Relaxed structures: P42/mnm RuO2(100) on C2/m NbSb2(001)

4 cells of RuO2(100) on 3 of NbSb2(001), with [011] along [110]; the film is strained by +1.4% and −0.1% in the plane and −0.8% along its normal. The learned potential PET-MAD placed the film on the substrate, for up to three pairs of terminations. DFT then relaxed up to 6 Å on each side of the interface, with the rest of the substrate held and the rest of the film rigid, and the same atoms of each slab alone.

The interface (12 Nb, 48 O, 24 Ru and 24 Sb atoms), relaxed in r2SCAN+rVV10:
108
Lattice="-1.8289 5.131 0 -9.1446 -5.131 0 0 0 40.32" pbc="T T F"
Sb -9.147 0.572 6.769
Sb -5.489 0.572 6.769
Sb -1.831 0.572 6.769
Sb -9.145 -2.389 7.482
Sb -5.487 -2.389 7.482
Sb -3.659 2.742 7.482
Nb -7.315 -3.397 9.46
Nb -5.486 1.734 9.46
Nb -1.828 1.734 9.46
Sb -7.315 -0.475 10.011
Sb -3.657 -0.476 10.011
Sb -1.828 4.656 10.011
Sb -9.145 -2.754 11.641
Sb -5.487 -2.754 11.641
Sb -3.658 2.377 11.641
Nb -9.145 0.176 12.221
Nb -5.487 0.176 12.221
Nb -1.829 0.176 12.221
Sb -7.316 -0.72 14.206
Sb -3.658 -0.72 14.206
Sb -1.829 4.411 14.206
Sb -7.316 -3.475 14.72
Sb -5.487 1.656 14.72
Sb -1.829 1.656 14.72
Nb -9.104 -4.388 16.669
Nb -3.655 0.735 16.71
Nb -7.306 0.817 16.758
Sb -3.702 3.681 17.103
Sb -5.499 -1.385 17.231
Sb -9.145 -1.39 17.344
Sb -7.387 -3.326 18.795
Sb -1.708 1.37 18.767
Sb -5.424 1.482 18.901
Nb -2.13 4.103 19.419
Nb -3.57 -0.81 19.584
Nb -7.045 -0.606 20.04
O -5.134 -1.713 20.526
O -8.594 0.375 20.56
O -3.199 0.717 20.79
O -1.279 3.296 20.924
Ru -6.822 -2.73 21.442
Ru -4.981 0.127 21.447
Ru -3.155 2.666 21.524
Ru -10.487 0.059 21.595
O -6.783 -0.76 22.082
O -4.847 1.944 22.249
O -8.48 -3.289 22.308
O -3.029 4.452 22.335
O -3.951 -0.701 22.927
O -7.531 1.851 22.911
O -2.061 1.855 22.938
O -9.388 -0.749 22.951
Ru -9.573 -2.513 23.739
Ru -7.762 0.051 23.731
Ru -2.288 0.069 23.732
Ru -5.931 2.633 23.722
O -6.108 0.809 24.544
O -7.933 -1.736 24.577
O -0.635 0.828 24.585
O -4.302 3.403 24.581
O -5.2 -1.745 25.099
O -8.852 0.83 25.095
O -3.392 0.838 25.093
O -1.553 3.395 25.092
Ru -6.817 -2.523 25.944
Ru -10.478 0.043 25.946
Ru -4.996 0.043 25.945
Ru -3.167 2.614 25.948
O -8.436 -3.31 26.811
O -6.607 -0.745 26.811
O -4.778 1.821 26.811
O -2.949 4.386 26.811
O -9.348 -0.742 27.285
O -3.862 -0.742 27.285
O -7.52 1.824 27.285
O -2.033 1.824 27.285
Ru -9.574 -2.523 28.158
Ru -7.745 0.043 28.158
Ru -2.258 0.043 28.158
Ru -5.916 2.608 28.158
O -7.962 -1.732 29.018
O -6.133 0.834 29.018
O -0.646 0.834 29.018
O -4.304 3.399 29.018
O -5.217 -1.73 29.519
O -8.875 0.836 29.519
O -3.388 0.836 29.519
O -1.559 3.401 29.519
Ru -6.834 -2.515 30.384
Ru -10.492 0.05 30.384
Ru -5.005 0.05 30.384
Ru -3.176 2.616 30.384
O -8.447 -3.305 31.248
O -6.618 -0.739 31.248
O -4.789 1.826 31.248
O -2.96 4.392 31.248
O -9.389 -0.725 31.771
O -3.902 -0.725 31.771
O -7.56 1.84 31.771
O -2.074 1.84 31.771
Ru -9.511 -2.568 32.613
Ru -7.682 -0.003 32.613
Ru -2.195 -0.003 32.613
Ru -5.853 2.563 32.613
O -8.131 -1.613 33.522
O -6.302 0.952 33.522
O -0.815 0.952 33.522
O -4.473 3.518 33.522

The slab of C2/m NbSb2(001) alone (12 Nb and 24 Sb atoms), relaxed in r2SCAN+rVV10:
36
Lattice="-1.8289 5.131 0 -9.1446 -5.131 0 0 0 25.6" pbc="T T F"
Sb -9.147 0.572 6.606
Sb -5.489 0.572 6.606
Sb -1.831 0.572 6.606
Sb -9.145 -2.389 7.318
Sb -5.487 -2.389 7.318
Sb -3.659 2.742 7.318
Nb -7.315 -3.397 9.296
Nb -5.486 1.734 9.296
Nb -1.828 1.734 9.296
Sb -7.315 -0.475 9.847
Sb -3.657 -0.476 9.847
Sb -1.828 4.656 9.847
Sb -9.145 -2.754 11.477
Sb -5.487 -2.754 11.477
Sb -3.658 2.377 11.477
Nb -9.145 0.176 12.057
Nb -5.487 0.176 12.057
Nb -1.829 0.176 12.057
Sb -7.316 -0.72 14.042
Sb -3.658 -0.72 14.042
Sb -1.829 4.411 14.042
Sb -7.316 -3.475 14.556
Sb -5.487 1.656 14.556
Sb -1.829 1.656 14.556
Nb -9.146 -4.376 16.61
Nb -7.317 0.755 16.61
Nb -3.66 0.755 16.61
Sb -9.145 -1.46 17.036
Sb -5.487 -1.46 17.036
Sb -3.658 3.671 17.036
Sb -7.312 -3.554 19.027
Nb -7.314 -0.565 18.95
Nb -3.656 -0.565 18.95
Sb -5.483 1.577 19.027
Sb -1.825 1.577 19.027
Nb -1.827 4.566 18.95

The strained slab of P42/mnm RuO2(100) alone (48 O and 24 Ru atoms), relaxed in r2SCAN+rVV10:
72
Lattice="-1.8289 5.131 0 -9.1446 -5.131 0 0 0 26.88" pbc="T T F"
O -5.345 -1.605 6.962
O -9.002 0.96 6.962
O -3.516 0.961 6.962
O -1.687 3.526 6.963
Ru -6.704 -2.569 7.895
Ru -10.362 -0.004 7.895
Ru -4.875 -0.004 7.895
Ru -3.046 2.562 7.895
O -8.413 -3.293 8.732
O -6.584 -0.728 8.732
O -4.755 1.838 8.732
O -2.926 4.404 8.732
O -9.293 -0.748 9.254
O -3.807 -0.748 9.254
O -7.464 1.818 9.254
O -1.978 1.818 9.254
Ru -9.514 -2.523 10.113
Ru -7.685 0.043 10.113
Ru -2.198 0.042 10.113
Ru -5.856 2.608 10.113
O -7.892 -1.741 10.976
O -6.063 0.825 10.977
O -0.576 0.825 10.976
O -4.234 3.39 10.976
O -5.147 -1.741 11.471
O -8.805 0.824 11.471
O -3.318 0.825 11.471
O -1.489 3.39 11.471
Ru -6.755 -2.532 12.337
Ru -10.413 0.033 12.337
Ru -4.926 0.033 12.337
Ru -3.098 2.599 12.337
O -8.37 -3.32 13.2
O -6.541 -0.755 13.2
O -4.712 1.811 13.2
O -2.884 4.376 13.2
O -9.283 -0.752 13.675
O -3.796 -0.752 13.675
O -7.454 1.814 13.675
O -1.967 1.813 13.675
Ru -9.509 -2.533 14.548
Ru -7.68 0.033 14.548
Ru -2.193 0.033 14.548
Ru -5.851 2.598 14.548
O -7.897 -1.742 15.407
O -6.068 0.823 15.407
O -0.581 0.823 15.407
O -4.239 3.389 15.407
O -5.152 -1.74 15.909
O -8.81 0.825 15.909
O -3.323 0.825 15.909
O -1.494 3.391 15.909
Ru -6.768 -2.526 16.773
Ru -10.426 0.04 16.773
Ru -4.939 0.04 16.773
Ru -3.11 2.605 16.773
O -8.381 -3.315 17.638
O -6.552 -0.75 17.638
O -4.723 1.816 17.638
O -2.894 4.381 17.638
O -9.324 -0.736 18.16
O -3.837 -0.736 18.16
O -7.495 1.83 18.16
O -2.008 1.83 18.16
Ru -9.445 -2.579 19.002
Ru -7.616 -0.013 19.002
Ru -2.13 -0.013 19.002
Ru -5.787 2.552 19.002
O -8.066 -1.624 19.911
O -6.237 0.942 19.911
O -0.75 0.942 19.911
O -4.408 3.507 19.911
